Relaxed surfaces of Cs6Cl2Na3 (P4/mbm)

Miller indices refer to the conventional cell with roughly a = 10.0 Å, c = 13.9 Å. A slab's termination, or an adsorbate's site, needn't be the most stable one. Unless it was free, the lattice is the bulk crystal's, which may come from another functional.

A (001) slab (4 Cl, 12 Cs and 6 Na atoms), relaxed in r2SCAN+rVV10 with the first 10 atoms held:
22
Lattice="10.0054 0 0 0 10.0054 0 0 0 26.246" pbc="T T F"
Cs 2.959 2.043 11.719
Cs 7.962 2.959 11.719
Cs 2.043 7.046 11.719
Cs 7.046 7.962 11.719
Na 0 0 14.888
Na 6.184 1.182 14.888
Na 1.182 3.821 14.888
Na 5.003 5.003 14.888
Na 8.824 6.184 14.888
Na 3.821 8.824 14.888
Cs 5.003 0 7.983
Cs 0 5.003 7.983
Cs 0 0 8.169
Cs 5.003 5.003 8.169
Cl 2.516 2.487 8.282
Cl 7.519 2.516 8.282
Cl 2.487 7.489 8.282
Cl 7.489 7.519 8.282
Cs 3.132 1.871 18.125
Cs 8.135 3.132 18.125
Cs 1.871 6.873 18.125
Cs 6.873 8.135 18.125

A (101) slab (8 Cl, 24 Cs and 12 Na atoms), relaxed in r2SCAN+rVV10 with the first 19 atoms held:
44
Lattice="10.0054 0 0 0 16.7196 0 0 0 31.379" pbc="T T F"
Cs 7.962 3.688 12.67
Cs 7.046 12.337 12.886
Cs 0 7.738 13.145
Cs 5.003 7.738 13.145
Na 0 16.098 13.145
Cs 2.959 3.14 13.404
Cs 2.043 11.789 13.62
Na 3.821 15.391 14.092
Cl 7.534 6.26 15.125
Cl 2.531 6.224 15.173
Na 8.824 13.812 16.206
Cs 7.046 0.694 16.678
Cs 7.962 9.343 16.894
Cs 0 4.745 17.153
Cs 5.003 4.745 17.153
Na 5.003 13.105 17.153
Cs 2.043 0.146 17.412
Cs 2.959 8.795 17.628
Na 1.182 12.397 18.1
Na 8.017 2.786 8.181
Cs 8.034 15.336 8.248
Cs 7.263 6.806 8.635
Cs 2.259 6.235 8.935
Cs 4.839 10.628 9.197
Cs 9.991 10.629 9.28
Na 4.828 2.673 9.598
Cs 2.967 15.361 9.614
Na 0.85 2.203 9.922
Cl 2.456 9.085 11.19
Cl 7.43 9.22 11.174
Na 6.411 16.711 12.026
Cl 7.409 3.357 19.076
Cl 2.402 3.462 19.15
Na 6.07 10.243 20.531
Na 9.637 9.703 20.637
Cl 2.209 16.404 20.916
Cs 4.821 1.919 20.999
Cs 9.797 1.982 21.096
Cs 7.299 6.107 21.337
Cs 4.819 14.321 21.27
Cs 9.628 14.151 21.411
Na 2.785 10.576 21.546
Cs 2.362 6.112 21.586
Cl 7.31 16.535 21.725

A (102) slab (8 Cl, 24 Cs and 12 Na atoms), relaxed in r2SCAN+rVV10 with the first 16 atoms held:
44
Lattice="10.0054 0 0 0 24.0804 0 0 0 27.721" pbc="T T F"
Na 8.824 0.551 11.812
Cs 0 11.609 12.469
Cs 5.003 11.609 12.469
Na 5.003 23.649 12.469
Na 1.182 22.667 13.126
Cs 7.046 3.79 13.456
Cl 7.534 9.555 13.844
Cs 7.046 16.031 13.756
Cl 2.531 9.505 13.877
Cs 2.043 3.029 13.965
Cs 2.043 15.27 14.265
Na 6.184 20.474 14.595
Cs 0 7.452 15.252
Cs 5.003 7.452 15.252
Na 0 19.492 15.252
Na 3.821 18.51 15.909
Cs 6.798 0.67 8.016
Cs 1.838 23.381 8.716
Na 6.294 4.698 9.347
Cs 4.964 14.762 9.341
Na 9.877 3.762 10
Cs 9.712 15.669 9.982
Na 3.582 2.792 10.261
Cl 6.661 17.331 10.522
Cs 7.805 8.323 10.583
Cs 8.302 20.25 10.829
Cs 2.721 7.384 10.871
Cl 7.474 13.515 11.293
Cl 2.403 13.725 11.254
Cs 3.77 19.229 11.272
Cl 2.471 5.545 16.428
Cs 8.773 23.912 16.449
Cl 7.405 5.335 16.467
Cs 7.724 11.676 16.85
Cs 3.299 22.89 16.892
Cs 2.802 10.737 17.138
Cl 1.658 1.729 17.199
Na 8.585 16.268 17.46
Cs 4.709 3.391 17.739
Na 4.874 15.298 17.721
Cs 9.967 4.299 18.38
Na 1.291 14.362 18.374
Cs 6.841 19.76 19.005
Cs 1.795 18.39 19.705

A (110) slab (8 Cl, 24 Cs and 12 Na atoms), relaxed in r2SCAN+rVV10 with the first 21 atoms held:
44
Lattice="13.3954 0 0 0 14.1497 0 0 0 29.3113" pbc="T T F"
Na 6.698 1.866 12.375
Cs 0 3.537 12.375
Na 6.698 5.209 12.375
Cl 0 7.117 12.375
Cs 3.529 7.723 12.375
Cs 9.866 7.723 12.375
Cs 0 10.612 12.375
Cs 3.529 13.502 12.375
Cs 9.866 13.502 12.375
Cl 0 14.107 12.375
Na 6.698 10.612 14.046
Cs 3.529 3.537 15.265
Cs 9.866 3.537 15.265
Cs 0 0 15.913
Na 6.698 0 15.913
Cl 0 3.537 15.87
Cs 0 7.075 15.913
Na 6.698 7.075 15.913
Cl 0 10.612 15.955
Cs 3.529 10.612 16.56
Cs 9.866 10.612 16.56
Cs 3.311 10.612 7.839
Cs 10.084 10.612 7.839
Cs 0 0.063 8.937
Cs 3.691 3.537 8.89
Cs 9.704 3.537 8.89
Cs 0 7.012 8.937
Cl 0 10.612 8.931
Cl 0 3.537 9.024
Na 6.698 7.264 9.072
Na 6.698 13.961 9.072
Na 6.698 10.612 10.601
Na 6.698 3.537 18.147
Na 6.698 8.911 19.036
Na 6.698 12.313 19.036
Cs 0 3.537 19.227
Cl 0 0.015 19.334
Cl 0 7.06 19.334
Cs 0 10.612 19.469
Cs 3.402 0.514 20.081
Cs 9.993 0.514 20.081
Cs 3.402 6.561 20.081
Cs 9.993 6.561 20.081
Na 6.698 3.537 21.574
